Relaxed structures: Fm-3m TaC(100) on Fm-3m LaS(100)

9 cells of TaC(100) on 5 of LaS(100), with [01-1] along [01-3]; the film is strained by −1.9% and −1.9% in the plane and +0.6% along its normal. The learned potential PET-MAD placed the film on the substrate, for up to three pairs of terminations. DFT then relaxed up to 6 Å on each side of the interface, with the rest of the substrate held and the rest of the film rigid, and the same atoms of each slab alone.

The interface (54 C, 20 La, 20 S and 54 Ta atoms), relaxed in r2SCAN+rVV10:
148
Lattice="4.1477 8.2953 0 -8.2953 4.1477 0 0 0 38.4" pbc="T T F"
S -0.001 0.006 7.561
S -4.149 4.153 7.561
S -0.001 4.153 7.561
S -4.149 8.301 7.561
S -0.001 8.301 7.561
La -2.076 2.08 7.808
La -6.224 6.227 7.808
La -2.076 6.227 7.808
La 2.072 6.227 7.808
La -2.076 10.375 7.808
La 0 0.004 10.606
S -2.076 2.078 10.614
La -4.148 4.152 10.606
La 0 4.152 10.606
S -6.223 6.226 10.614
S -2.076 6.226 10.614
S 2.072 6.226 10.614
La -4.148 8.3 10.606
La 0 8.3 10.606
S -2.076 10.374 10.614
La -2.073 2.076 13.509
La -6.218 6.229 13.506
La -2.077 6.231 13.515
La 2.077 6.23 13.51
La -2.068 10.375 13.504
S -4.146 4.149 13.631
S -8.287 4.151 13.636
S 0.001 4.157 13.613
S -4.144 8.31 13.642
S -0.005 8.301 13.636
S -2.036 2.023 16.342
S -6.172 6.248 16.346
S -2.135 6.221 16.349
S 2.079 6.291 16.35
S -2.069 10.378 16.401
La -4.054 4.044 16.744
La 0.006 4.197 16.714
La -8.195 4.251 16.726
La -0.071 8.23 16.773
La -4.242 8.358 16.77
C -3.987 9.838 19.35
C -3.968 2.983 19.352
C -6.763 4.338 19.353
C 0.171 4.33 19.384
C -1.177 8.468 19.356
C -1.191 1.549 19.51
C -5.325 7.121 19.466
C 1.544 7.122 19.509
C -2.604 5.709 19.554
Ta -1.904 10.549 19.639
Ta 0.879 2.261 19.71
Ta -1.899 3.639 19.723
Ta 2.231 5.041 19.716
Ta -0.524 6.39 19.729
Ta -4.682 5.066 19.76
Ta -3.24 7.764 19.766
Ta 3.601 7.766 19.774
Ta 0.9 9.207 19.75
C 0.875 2.252 21.79
C -1.907 3.636 21.802
C -4.662 5.045 21.818
C 2.256 5.033 21.795
C -0.522 6.416 21.807
C -3.277 7.778 21.823
C 3.617 7.793 21.825
C 0.883 9.178 21.814
C -1.898 10.554 21.75
Ta -1.182 1.589 21.891
Ta -3.995 2.956 21.871
Ta -6.733 4.314 21.875
Ta 0.174 4.333 21.879
Ta -2.571 5.691 21.899
Ta -5.368 7.127 21.887
Ta 1.53 7.087 21.895
Ta -1.2 8.501 21.874
Ta -3.955 9.865 21.878
Ta 0.868 2.256 24.017
Ta -1.9 3.645 24.023
Ta -4.666 5.027 24.026
Ta 2.254 5.03 24.019
Ta -0.514 6.41 24.025
Ta -3.277 7.795 24.028
Ta 3.635 7.787 24.029
Ta 0.869 9.175 24.023
Ta -1.901 10.56 24
C -1.209 1.569 24.097
C -3.973 2.954 24.081
C -6.738 4.337 24.085
C 0.179 4.333 24.082
C -2.591 5.723 24.104
C -5.353 7.1 24.093
C 1.562 7.103 24.1
C -1.203 8.486 24.084
C -3.971 9.863 24.087
Ta -1.206 1.571 26.291
C 0.868 2.262 26.291
Ta -3.971 2.953 26.291
C -1.897 3.645 26.291
Ta -6.736 4.336 26.291
Ta 0.177 4.336 26.291
C -4.662 5.027 26.291
C 2.251 5.027 26.291
Ta -2.588 5.718 26.291
C -0.514 6.41 26.291
Ta -5.353 7.101 26.291
Ta 1.559 7.101 26.291
C -3.28 7.792 26.291
C 3.633 7.792 26.291
Ta -1.206 8.484 26.291
C 0.868 9.175 26.291
Ta -3.971 9.866 26.291
C -1.897 10.557 26.291
Ta 0.868 2.263 28.473
Ta -1.897 3.646 28.473
Ta -4.662 5.028 28.473
Ta 2.25 5.028 28.473
Ta -0.515 6.411 28.473
Ta -3.28 7.793 28.473
Ta 3.633 7.793 28.473
Ta 0.868 9.176 28.473
Ta -1.897 10.559 28.473
C -1.207 1.571 28.551
C -3.972 2.954 28.551
C -6.737 4.336 28.551
C 0.176 4.336 28.551
C -2.589 5.719 28.551
C -5.354 7.101 28.551
C 1.558 7.101 28.551
C -1.207 8.484 28.551
C -3.972 9.866 28.551
Ta -1.202 1.575 30.621
Ta -3.967 2.957 30.621
Ta -6.732 4.34 30.621
Ta 0.18 4.34 30.621
Ta -2.585 5.723 30.621
Ta -5.35 7.105 30.621
Ta 1.563 7.105 30.621
Ta -1.202 8.488 30.621
Ta -3.967 9.87 30.621
C 0.872 2.265 30.862
C -1.893 3.647 30.862
C -4.659 5.03 30.862
C 2.254 5.03 30.862
C -0.511 6.413 30.862
C -3.276 7.795 30.862
C 3.637 7.795 30.862
C 0.872 9.178 30.862
C -1.893 10.56 30.862

The strained slab of Fm-3m TaC(100) alone (54 C and 54 Ta atoms), relaxed in r2SCAN+rVV10:
108
Lattice="4.1477 8.2953 0 -8.2953 4.1477 0 0 0 25.6" pbc="T T F"
C -1.199 1.577 7.122
C -3.964 2.96 7.122
C -6.729 4.342 7.122
C 0.184 4.342 7.122
C -2.582 5.725 7.122
C -5.347 7.108 7.122
C 1.566 7.108 7.122
C -1.199 8.49 7.122
C -3.964 9.873 7.122
Ta 0.875 2.268 7.348
Ta -1.89 3.651 7.348
Ta -4.655 5.034 7.347
Ta 2.258 5.034 7.348
Ta -0.507 6.416 7.348
Ta -3.273 7.799 7.347
Ta 3.64 7.799 7.347
Ta 0.875 9.181 7.347
Ta -1.89 10.564 7.348
C 0.877 2.269 9.413
C -1.889 3.651 9.413
C -4.655 5.034 9.413
C 2.258 5.034 9.413
C -0.507 6.416 9.413
C -3.271 7.799 9.413
C 3.641 7.798 9.413
C 0.876 9.182 9.413
C -1.889 10.563 9.413
Ta -1.198 1.576 9.53
Ta -3.964 2.96 9.53
Ta -6.729 4.342 9.53
Ta 0.184 4.342 9.53
Ta -2.581 5.724 9.53
Ta -5.345 7.108 9.53
Ta 1.567 7.108 9.53
Ta -1.197 8.489 9.53
Ta -3.964 9.872 9.53
Ta 0.874 2.265 11.643
Ta -1.892 3.647 11.642
Ta -4.657 5.031 11.642
Ta 2.256 5.03 11.643
Ta -0.509 6.413 11.643
Ta -3.273 7.795 11.642
Ta 3.639 7.795 11.642
Ta 0.874 9.178 11.642
Ta -1.892 10.56 11.643
C -1.199 1.574 11.729
C -3.965 2.957 11.729
C -6.73 4.339 11.728
C 0.183 4.339 11.728
C -2.582 5.722 11.729
C -5.347 7.105 11.729
C 1.565 7.104 11.729
C -1.199 8.487 11.729
C -3.965 9.869 11.729
Ta -1.199 1.577 13.919
C 0.874 2.268 13.919
Ta -3.964 2.959 13.919
C -1.891 3.651 13.919
Ta -6.729 4.342 13.919
Ta 0.183 4.342 13.919
C -4.656 5.033 13.919
C 2.257 5.033 13.919
Ta -2.582 5.724 13.919
C -0.508 6.416 13.919
Ta -5.347 7.107 13.919
Ta 1.566 7.107 13.919
C -3.273 7.798 13.919
C 3.64 7.798 13.919
Ta -1.199 8.489 13.919
C 0.875 9.181 13.919
Ta -3.964 9.872 13.919
C -1.891 10.563 13.919
Ta 0.874 2.269 16.101
Ta -1.891 3.652 16.101
Ta -4.656 5.034 16.101
Ta 2.257 5.034 16.101
Ta -0.508 6.417 16.101
Ta -3.273 7.799 16.101
Ta 3.639 7.799 16.101
Ta 0.874 9.182 16.101
Ta -1.891 10.565 16.101
C -1.2 1.577 16.18
C -3.965 2.959 16.18
C -6.73 4.342 16.18
C 0.182 4.342 16.18
C -2.583 5.724 16.18
C -5.348 7.107 16.18
C 1.565 7.107 16.18
C -1.2 8.489 16.18
C -3.965 9.872 16.18
Ta -1.196 1.581 18.25
Ta -3.961 2.963 18.25
Ta -6.726 4.346 18.25
Ta 0.187 4.346 18.25
Ta -2.578 5.728 18.25
Ta -5.343 7.111 18.25
Ta 1.569 7.111 18.25
Ta -1.196 8.493 18.25
Ta -3.961 9.876 18.25
C 0.878 2.271 18.49
C -1.887 3.653 18.49
C -4.652 5.036 18.49
C 2.261 5.036 18.49
C -0.504 6.418 18.49
C -3.269 7.801 18.49
C 3.643 7.801 18.49
C 0.878 9.184 18.49
C -1.887 10.566 18.49
